Relaxed structures: I41/amd Sn(100) on P4/mbm Nb3B2(110)

3 cells of Sn(100) on 2 of Nb3B2(110), with [001] along [001]; the film is strained by +3.3% and +0.1% in the plane and −1.9% along its normal. The learned potential PET-MAD placed the film on the substrate, for up to three pairs of terminations. DFT then relaxed up to 6 Å on each side of the interface, with the rest of the substrate held and the rest of the film rigid, and the same atoms of each slab alone.

The interface (B24Nb36Sn24), relaxed in r2SCAN+rVV10:
84
Lattice="3.289 0 0 0 17.5221 0 0 0 35.84" pbc="T T F"
B 0.003 2.192 6.657
B 0.003 10.953 6.657
Nb 1.648 0.683 7.283
Nb 1.646 3.697 7.282
Nb 1.648 9.444 7.283
Nb 1.646 12.458 7.282
B 0.001 5.697 7.499
B 0.001 7.45 7.499
B 0.001 14.458 7.499
B 0.001 16.212 7.499
B 0 2.19 8.357
B 0 10.951 8.357
Nb 1.646 6.57 8.883
Nb 1.646 15.331 8.883
Nb 0.002 0.019 9.5
Nb 0.002 4.362 9.501
Nb 0.002 8.78 9.5
Nb 0.002 13.123 9.501
Nb 1.645 2.191 10.141
Nb 1.645 10.952 10.141
B 3.289 6.571 10.801
B 3.289 15.332 10.801
B 0 1.265 11.71
B 0 3.115 11.71
Nb 1.645 5.006 11.71
Nb 1.645 8.136 11.71
B 0 10.026 11.71
B 0 11.876 11.71
Nb 1.645 13.767 11.71
Nb 1.645 16.897 11.71
B 0 6.571 12.635
B 0 15.332 12.635
Nb 1.645 2.19 13.275
Nb 1.645 10.951 13.275
Nb 0.004 4.385 13.892
Nb 3.286 8.759 13.89
Nb 3.283 13.147 13.921
Nb 0.001 17.517 13.917
Nb 1.645 6.571 14.477
Nb 1.639 15.332 14.54
B 0.01 2.209 15.169
B 3.277 10.947 15.174
Nb 1.653 0.634 16.094
Nb 1.657 3.773 16.09
B 0.005 5.617 16.061
B 3.288 7.52 16.053
Nb 1.631 9.378 16.076
Nb 1.626 12.512 16.115
B 3.282 16.272 16.148
B 3.275 14.384 16.153
B 0.022 2.233 17.01
B 3.266 10.919 17.018
Nb 1.648 6.572 17.449
Nb 1.63 15.335 17.618
Nb 0.019 0.077 18.349
Nb 0.035 4.499 18.409
Nb 3.267 8.649 18.364
Nb 3.245 13.085 18.405
Nb 1.686 2.256 18.738
Nb 1.608 10.869 18.746
Sn 1.589 7.095 20.375
Sn 3.139 15.551 20.357
Sn 1.74 4.135 20.913
Sn 1.52 12.909 20.851
Sn 0.153 1.139 21.017
Sn 3.242 9.946 21.022
Sn 1.592 6.996 23.436
Sn 2.807 15.68 23.474
Sn 1.485 0.955 23.67
Sn 1.711 12.879 23.738
Sn 1.878 3.995 23.803
Sn 2.344 9.905 23.763
Sn 0.555 1.083 26.562
Sn 0.107 4.001 26.565
Sn 0.555 6.923 26.562
Sn 0.107 9.842 26.565
Sn 0.555 12.764 26.562
Sn 0.107 15.683 26.565
Sn 2.088 1.091 29.216
Sn 1.855 4.009 29.221
Sn 2.088 6.932 29.216
Sn 1.855 9.85 29.221
Sn 2.088 12.773 29.216
Sn 1.855 15.69 29.221

The strained slab of I41/amd Sn(100) alone (Sn24), relaxed in r2SCAN+rVV10:
24
Lattice="3.289 0 0 0 17.5221 0 0 0 21.6" pbc="T T F"
Sn 3.209 1.139 6.642
Sn 0.44 4.06 6.645
Sn 3.209 6.979 6.642
Sn 0.44 9.9 6.645
Sn 3.209 12.82 6.642
Sn 0.44 15.741 6.645
Sn 1.498 1.138 9.294
Sn 2.146 4.059 9.295
Sn 1.498 6.979 9.294
Sn 2.146 9.899 9.295
Sn 1.498 12.819 9.294
Sn 2.146 15.74 9.295
Sn 0.404 1.135 12.245
Sn 3.246 4.053 12.248
Sn 0.404 6.975 12.245
Sn 3.246 9.894 12.248
Sn 0.404 12.816 12.245
Sn 3.246 15.734 12.248
Sn 1.937 1.143 14.899
Sn 1.704 4.061 14.905
Sn 1.937 6.984 14.899
Sn 1.704 9.902 14.905
Sn 1.937 12.825 14.899
Sn 1.704 15.742 14.905

The interface (B24Nb36Sn24), relaxed in r2SCAN+rVV10:
84
Lattice="3.289 0 0 0 17.5221 0 0 0 36" pbc="T T F"
Nb 0 4.365 6.567
Nb 0 13.126 6.567
Nb 1.644 6.494 7.2
Nb 1.644 15.255 7.2
B 0.001 2.279 7.88
B 0.001 11.04 7.88
Nb 1.647 0.73 8.545
Nb 1.647 9.491 8.545
B 3.288 5.634 8.63
B 3.288 7.468 8.625
B 3.288 14.395 8.63
B 3.288 16.229 8.625
Nb 1.647 3.777 8.694
Nb 1.647 12.538 8.694
B 0.001 2.168 9.612
B 0.001 10.929 9.612
Nb 1.645 6.563 10.192
Nb 1.645 15.324 10.192
Nb 0.001 0.004 10.757
Nb 0 4.384 10.837
Nb 0.001 8.765 10.757
Nb 0 13.145 10.837
Nb 1.644 2.178 11.442
Nb 1.644 10.939 11.442
B 0 6.571 12.065
B 0 15.332 12.065
B 0 1.265 12.99
B 0 3.115 12.99
Nb 1.645 5.006 12.99
Nb 1.645 8.136 12.99
B 0 10.026 12.99
B 0 11.876 12.99
Nb 1.645 13.767 12.99
Nb 1.645 16.897 12.99
B 3.285 6.581 13.909
B 0.004 15.342 13.91
Nb 1.638 2.19 14.55
Nb 1.651 10.951 14.55
Nb 3.288 0.003 15.201
Nb 3.278 4.393 15.179
Nb 0.002 8.764 15.201
Nb 0.011 13.153 15.179
Nb 1.633 6.568 15.782
Nb 1.656 15.329 15.783
B 3.27 2.182 16.395
B 0.019 10.943 16.395
B 3.277 7.493 17.331
B 0.012 16.254 17.331
Nb 1.625 0.65 17.372
Nb 1.614 3.806 17.379
B 3.258 5.679 17.418
Nb 1.664 9.411 17.372
Nb 1.675 12.568 17.379
B 0.031 14.44 17.418
B 3.257 2.229 18.15
B 0.032 10.99 18.151
Nb 1.603 6.661 18.827
Nb 1.687 15.423 18.828
Nb 3.228 4.411 19.559
Nb 0.061 13.172 19.56
Sn 1.587 2.048 19.993
Sn 1.702 10.808 19.993
Sn 3.101 8.111 20.848
Sn 0.191 16.874 20.848
Sn 1.604 5.297 21.758
Sn 1.685 14.06 21.757
Sn 0.286 0.479 23.642
Sn 3.01 9.24 23.641
Sn 2.749 3.453 24.035
Sn 0.534 12.217 24.037
Sn 0.317 6.386 24.214
Sn 2.967 15.149 24.213
Sn 1.418 0.474 26.954
Sn 1.865 3.397 26.951
Sn 1.418 6.315 26.954
Sn 1.865 9.237 26.951
Sn 1.418 12.156 26.954
Sn 1.865 15.078 26.951
Sn 3.166 0.482 29.61
Sn 0.11 3.405 29.605
Sn 3.166 6.323 29.61
Sn 0.11 9.246 29.605
Sn 3.166 12.164 29.61
Sn 0.11 15.087 29.605

The interface (B24Nb36Sn24), relaxed in r2SCAN+rVV10:
84
Lattice="3.289 0 0 0 17.5221 0 0 0 35.84" pbc="T T F"
Nb 1.647 2.193 6.865
Nb 1.647 10.954 6.865
Nb 0.001 0.032 7.214
Nb 0.001 4.358 7.217
Nb 0.001 8.793 7.214
Nb 0.001 13.119 7.217
Nb 1.644 6.572 8.028
Nb 1.644 15.333 8.028
B 0 2.191 8.585
B 0 10.953 8.585
Nb 1.646 0.63 9.507
Nb 1.646 3.753 9.51
B 3.288 5.633 9.457
B 3.288 7.509 9.457
Nb 1.646 9.391 9.507
Nb 1.646 12.514 9.51
B 3.288 14.394 9.457
B 3.288 16.27 9.457
B 0 2.19 10.428
B 0 10.951 10.428
Nb 1.644 6.572 11.052
Nb 1.644 15.333 11.052
Nb 0 4.384 11.674
Nb 0 8.757 11.673
Nb 0 13.145 11.674
Nb 0 17.518 11.673
Nb 1.645 2.19 12.291
Nb 1.645 10.951 12.291
B 0 6.571 12.931
B 0 15.332 12.931
B 3.287 1.264 13.859
B 3.286 3.112 13.857
Nb 1.643 5.005 13.853
Nb 1.646 8.136 13.853
B 0.003 10.028 13.857
B 0.004 11.877 13.86
Nb 1.647 13.769 13.862
Nb 1.645 16.895 13.858
B 0 6.571 14.763
B 0.003 15.333 14.773
Nb 1.638 2.19 15.435
Nb 1.652 10.951 15.435
Nb 3.283 4.37 16.041
Nb 0.007 8.774 16.041
Nb 3.284 0.01 16.054
Nb 0.011 13.13 16.055
Nb 1.645 6.572 16.66
Nb 1.654 15.334 16.679
B 3.271 2.199 17.282
B 0.019 10.941 17.282
B 3.282 5.691 18.09
B 0.008 7.455 18.092
B 3.282 16.21 18.104
Nb 1.666 12.505 18.247
B 0.031 14.443 18.156
Nb 1.619 0.635 18.26
Nb 1.624 3.768 18.26
Nb 1.666 9.374 18.265
B 3.272 2.198 19.011
B 0.018 10.956 19.013
Sn 3.244 5.093 20.429
Sn 0.039 8.085 20.433
Sn 3.096 16.744 20.452
Sn 1.387 14.163 20.599
Sn 1.603 2.148 20.82
Sn 1.682 11.054 20.806
Sn 3.103 5.148 23.446
Sn 0.285 13.905 23.398
Sn 3.136 16.846 23.443
Sn 0.227 8.071 23.458
Sn 3.086 10.982 23.547
Sn 0.273 2.241 23.589
Sn 1.484 2.226 26.333
Sn 1.931 5.148 26.33
Sn 1.484 8.067 26.333
Sn 1.931 10.989 26.33
Sn 1.484 13.907 26.333
Sn 1.931 16.829 26.33
Sn 3.231 2.234 28.99
Sn 0.175 5.157 28.985
Sn 3.231 8.074 28.99
Sn 0.175 10.997 28.985
Sn 3.231 13.915 28.99
Sn 0.175 16.838 28.985
